Relaxed surfaces of AgPd9Mg2Cr8Ir4 (P4/mmm)

Miller indices refer to the conventional cell with roughly a = 5.5 Å, c = 11.6 Å. A slab's termination, or an adsorbate's site, needn't be the most stable one. Unless it was free, the lattice is the bulk crystal's, which may come from another functional.

A (001) slab with O added as an adsorbate (2 Ag, 16 Cr, 8 Ir, 4 Mg, 1 O and 18 Pd atoms, net moment 0.1 μB), relaxed in r2SCAN with the first 40 atoms held:
49
Lattice="5.5231 0 0 0 5.5231 0 0 0 35.1625" pbc="T T F"
Pd 1.381 1.381 5.989
Pd 4.142 1.381 5.989
Pd 1.381 4.142 5.989
Pd 4.142 4.142 5.989
Cr 0 0 7.793
Cr 2.762 0 7.798
Cr 0 2.762 7.798
Cr 2.762 2.762 7.797
Ir 1.38 1.38 9.614
Ir 4.143 1.38 9.614
Ir 1.38 4.143 9.614
Ir 4.143 4.143 9.614
Cr 0 0 11.426
Cr 2.762 0 11.433
Cr 0 2.762 11.433
Cr 2.762 2.762 11.415
Pd 1.386 1.386 13.277
Pd 4.137 1.386 13.277
Pd 1.386 4.137 13.277
Pd 4.137 4.137 13.277
Ag 0 0 15.313
Mg 2.762 0 15.313
Mg 0 2.762 15.313
Pd 2.762 2.762 15.313
Pd 1.386 1.386 17.349
Pd 4.137 1.386 17.349
Pd 1.386 4.137 17.349
Pd 4.137 4.137 17.349
Cr 0 0 19.2
Cr 2.762 0 19.194
Cr 0 2.762 19.194
Cr 2.762 2.762 19.212
Ir 1.38 1.38 21.013
Ir 4.143 1.38 21.013
Ir 1.38 4.143 21.013
Ir 4.143 4.143 21.013
Cr 0 0 22.826
Cr 2.762 0 22.832
Cr 0 2.762 22.832
Cr 2.762 2.762 22.814
Pd 1.373 1.378 24.685
Pd 4.128 1.395 24.696
Pd 1.391 4.132 24.657
Pd 4.145 4.15 24.685
Pd 2.893 2.63 26.705
Ag 5.352 0.171 26.764
Mg 0.055 2.88 26.843
Mg 2.644 5.468 26.843
O 1.405 4.118 27.453

A (001) slab (2 Ag, 16 Cr, 8 Ir, 4 Mg and 18 Pd atoms), relaxed in r2SCAN with the first 40 atoms held:
48
Lattice="5.5231 0 0 0 5.5231 0 0 0 35.1625" pbc="T T F"
Pd 1.381 1.381 5.989
Pd 4.142 1.381 5.989
Pd 1.381 4.142 5.989
Pd 4.142 4.142 5.989
Cr 0 0 7.793
Cr 2.762 0 7.798
Cr 0 2.762 7.798
Cr 2.762 2.762 7.797
Ir 1.38 1.38 9.614
Ir 4.143 1.38 9.614
Ir 1.38 4.143 9.614
Ir 4.143 4.143 9.614
Cr 0 0 11.426
Cr 2.762 0 11.433
Cr 0 2.762 11.433
Cr 2.762 2.762 11.415
Pd 1.386 1.386 13.277
Pd 4.137 1.386 13.277
Pd 1.386 4.137 13.277
Pd 4.137 4.137 13.277
Ag 0 0 15.313
Mg 2.762 0 15.313
Mg 0 2.762 15.313
Pd 2.762 2.762 15.313
Pd 1.386 1.386 17.349
Pd 4.137 1.386 17.349
Pd 1.386 4.137 17.349
Pd 4.137 4.137 17.349
Cr 0 0 19.2
Cr 2.762 0 19.194
Cr 0 2.762 19.194
Cr 2.762 2.762 19.212
Ir 1.38 1.38 21.013
Ir 4.143 1.38 21.013
Ir 1.38 4.143 21.013
Ir 4.143 4.143 21.013
Cr 0 0 22.826
Cr 2.762 0 22.832
Cr 0 2.762 22.832
Cr 2.762 2.762 22.814
Pd 1.384 1.385 24.687
Pd 4.138 1.385 24.683
Pd 1.384 4.139 24.692
Pd 4.138 4.139 24.687
Ag 5.508 0.015 26.712
Mg 0.009 2.773 26.719
Pd 2.772 2.751 26.667
Mg 2.75 5.514 26.719
